Relaxed structures from a DFT study of these cases:
- the reaction Ru(tmm)(CO)3 → Ru(tmm)(CO)2* + CO (Ru(tmm)(CO)3 = tricarbonyl(trimethylenemethane)ruthenium) on TiN(111), with a full layer of O in the places of the next N, and H on one O in three
- the reaction O-H* + Ru(tmm)(CO)3 → O-Ru(CO)3(tmm·H)* (Ru(tmm)(CO)3 = tricarbonyl(trimethylenemethane)ruthenium) on TiN(111), with a full layer of O in the places of the next N, and H on one O in three
- tricarbonyl(trimethylenemethane)ruthenium adsorbed on TiN(111), with a full layer of O in the places of the next N, and H on one O in three

They can include metastable forms and reference structures, such as a clean host or a free molecule. Learned potentials proposed many of the starting structures, and made any amorphous part.

A slab (C6H10N36O26RuTi48), relaxed in r2SCAN+rVV10 with the first 48 atoms held:
127
Lattice="10.3475 0 0 -5.1737 8.9612 0 0 0 30" pbc="T T F"
O 1.725 0 6
O 6.898 0 6
O -0.862 1.494 6
O 4.311 1.494 6
O 1.725 2.987 6
O 6.898 2.987 6
O -0.862 4.481 6
O 4.311 4.481 6
O -3.449 5.974 6
O 1.725 5.974 6
O -0.862 7.468 6
O 4.312 7.468 6
Ti 3.449 0 6.95
Ti 8.623 0 6.95
Ti 0.862 1.494 6.95
Ti 6.036 1.494 6.95
Ti -1.725 2.987 6.95
Ti 3.449 2.987 6.95
Ti 0.862 4.481 6.95
Ti 6.036 4.481 6.95
Ti -1.725 5.974 6.95
Ti 3.449 5.974 6.95
Ti -4.311 7.468 6.95
Ti 0.862 7.468 6.95
N 0 0 8.169
N 5.174 0 8.169
N 2.587 1.494 8.169
N 7.761 1.494 8.169
N 0 2.987 8.169
N 5.174 2.987 8.169
N -2.587 4.481 8.169
N 2.587 4.481 8.169
N 0 5.974 8.169
N 5.174 5.974 8.169
N -2.587 7.468 8.169
N 2.587 7.468 8.169
Ti 1.725 0 9.389
Ti 6.898 0 9.389
Ti -0.862 1.494 9.389
Ti 4.311 1.494 9.389
Ti 1.725 2.987 9.389
Ti 6.898 2.987 9.389
Ti -0.862 4.481 9.389
Ti 4.311 4.481 9.389
Ti -3.449 5.974 9.389
Ti 1.725 5.974 9.389
Ti -0.862 7.468 9.389
Ti 4.312 7.468 9.389
N 0.861 1.498 10.612
N 6.034 1.497 10.611
N -1.72 2.986 10.612
N 3.453 2.988 10.614
N 0.86 4.475 10.613
N 6.033 4.477 10.612
N -1.727 5.976 10.613
N 3.446 5.977 10.612
N -4.309 7.468 10.613
N 0.866 7.465 10.611
N -1.727 8.958 10.611
N 3.446 8.957 10.611
Ti 5.176 0.001 11.831
Ti 10.343 0.004 11.835
Ti 2.585 1.493 11.834
Ti 7.76 1.492 11.829
Ti 2.587 4.48 11.839
Ti 7.761 4.475 11.834
Ti -0.001 5.973 11.833
Ti 5.172 5.971 11.832
Ti -2.588 7.467 11.844
Ti -0.003 2.986 11.853
Ti 5.176 2.985 11.85
Ti 2.586 7.469 11.85
N -0.857 1.504 13.066
N 4.31 1.504 13.064
N 1.715 2.985 13.073
N 6.886 2.986 13.063
N -0.855 4.47 13.068
N 4.316 4.47 13.073
N -3.444 5.983 13.066
N 1.731 5.982 13.07
N -0.877 7.464 13.064
N 4.299 7.461 13.064
N -3.444 8.949 13.066
N 1.729 8.949 13.059
Ti 8.656 0.055 14.23
Ti 6.063 1.429 14.227
Ti 8.55 2.982 14.237
Ti 0.788 7.462 14.242
Ti 5.955 7.47 14.249
Ti 3.49 0.064 14.25
Ti 0.905 1.424 14.252
Ti 3.375 2.987 14.266
Ti 0.9 4.548 14.258
Ti 6.069 4.548 14.253
Ti -1.688 5.898 14.255
Ti 3.486 5.909 14.268
O 10.342 0 15.249
O 2.59 1.486 15.266
O 7.742 1.48 15.337
O 2.585 4.479 15.267
O 7.754 4.476 15.251
O -0.004 5.976 15.264
O 5.177 5.975 15.263
O -0.004 8.955 15.253
O -0.003 2.983 15.379
O 5.193 2.985 15.369
O -2.59 7.464 15.382
O 2.589 7.483 15.37
H 5.345 2.879 16.326
H -0.044 2.962 16.344
H -2.609 7.455 16.346
H 2.563 7.664 16.326
H 4.798 1.198 17.358
H 0.845 8.045 17.374
Ru 7.724 1.483 17.606
C 9.495 0.905 17.862
C 8.102 3.309 17.857
C 5.482 1.594 18.103
C 1.528 8.449 18.115
O 0.186 0.557 18.219
O -2.033 4.382 18.216
H 5.166 2.491 18.626
H 2.149 7.734 18.645
C 6.276 0.651 18.823
C 7.256 1.224 19.7
H 7.935 0.561 20.224
H 7.017 2.146 20.216

A slab (C7H10N36O27RuTi48), relaxed in r2SCAN+rVV10 with the first 48 atoms held:
129
Lattice="10.3475 0 0 -5.1737 8.9612 0 0 0 30" pbc="T T F"
O 1.725 0 6
O 6.898 0 6
O -0.862 1.494 6
O 4.312 1.494 6
O 1.725 2.987 6
O 6.898 2.987 6
O -0.862 4.481 6
O 4.312 4.481 6
O -3.449 5.974 6
O 1.725 5.974 6
O -0.862 7.468 6
O 4.312 7.468 6
Ti 3.449 0 6.95
Ti 8.623 0 6.95
Ti 0.862 1.494 6.95
Ti 6.036 1.494 6.95
Ti -1.725 2.987 6.95
Ti 3.449 2.987 6.95
Ti 0.862 4.481 6.95
Ti 6.036 4.481 6.95
Ti -1.725 5.974 6.95
Ti 3.449 5.974 6.95
Ti -4.312 7.468 6.95
Ti 0.862 7.468 6.95
N 0 0 8.17
N 5.174 0 8.17
N 2.587 1.494 8.17
N 7.761 1.494 8.17
N 0 2.987 8.17
N 5.174 2.987 8.17
N -2.587 4.481 8.17
N 2.587 4.481 8.17
N 0 5.974 8.17
N 5.174 5.974 8.17
N -2.587 7.468 8.17
N 2.587 7.468 8.17
Ti 1.725 0 9.389
Ti 6.898 0 9.389
Ti -0.862 1.494 9.389
Ti 4.312 1.494 9.389
Ti 1.725 2.987 9.389
Ti 6.898 2.987 9.389
Ti -0.862 4.481 9.389
Ti 4.312 4.481 9.389
Ti -3.449 5.974 9.389
Ti 1.725 5.974 9.389
Ti -0.862 7.468 9.389
Ti 4.312 7.468 9.389
N 0.863 1.499 10.613
N 6.036 1.491 10.613
N -1.719 2.985 10.613
N 3.455 2.987 10.613
N 0.862 4.482 10.612
N 6.033 4.473 10.613
N -1.729 5.977 10.61
N 3.447 5.977 10.61
N -4.311 7.469 10.612
N 0.863 7.469 10.612
N -1.728 8.957 10.613
N 3.448 8.96 10.61
Ti -0.001 0.006 11.825
Ti 5.163 0.001 11.827
Ti 2.593 1.494 11.845
Ti 7.758 1.498 11.834
Ti 0.008 2.995 11.846
Ti 5.184 2.968 11.849
Ti -2.585 4.48 11.834
Ti 2.59 4.471 11.827
Ti -0.01 5.982 11.831
Ti 5.176 5.969 11.827
Ti 2.584 7.469 11.848
Ti -2.592 7.469 11.851
N 4.318 1.507 13.07
N 9.484 1.49 13.074
N 1.709 2.982 13.067
N 6.885 2.989 13.066
N -0.858 4.46 13.065
N 4.305 4.485 13.069
N -3.44 5.987 13.06
N 1.734 5.973 13.054
N -0.862 7.468 13.07
N 4.3 7.465 13.059
N -3.44 8.948 13.064
N 1.727 8.957 13.058
Ti 3.495 0.057 14.233
Ti 0.906 1.418 14.247
Ti 6.072 1.432 14.237
Ti 3.364 2.994 14.243
Ti 0.901 4.543 14.239
Ti 6.075 4.555 14.232
Ti -1.686 5.898 14.231
Ti 5.954 7.465 14.238
Ti 8.639 0.006 14.295
Ti 8.535 2.972 14.252
Ti 3.45 5.975 14.323
Ti 0.854 7.453 14.265
O 2.598 1.488 15.27
O 7.758 1.48 15.282
O -2.586 4.481 15.266
O 2.588 4.483 15.275
O 0.003 5.967 15.258
O 5.169 5.967 15.265
O 2.568 7.468 15.257
O 5.172 8.96 15.266
O 0 2.98 15.381
O 5.167 3.01 15.366
O -2.592 7.465 15.366
O 0.013 8.951 15.383
H 0.004 2.949 16.343
H 5.17 3.146 16.318
H -2.608 7.453 16.328
H -0.902 6.096 17.253
C 2.169 8.517 17.531
Ru 0.225 8.95 17.621
H 1.49 5.711 17.734
O 3.266 8.463 17.828
C 3.617 0.678 17.92
C 6.041 1.701 17.953
C -0.913 6.869 18.011
O 2.625 1.112 18.281
O 6.4 2.747 18.271
H -1.879 7.239 18.34
C 1.324 6.046 18.761
C 0.186 7.024 18.851
H 2.252 6.442 19.167
H 1.049 5.17 19.357
C 0.236 8.194 19.678
H -0.675 8.528 20.163
H 1.132 8.352 20.268
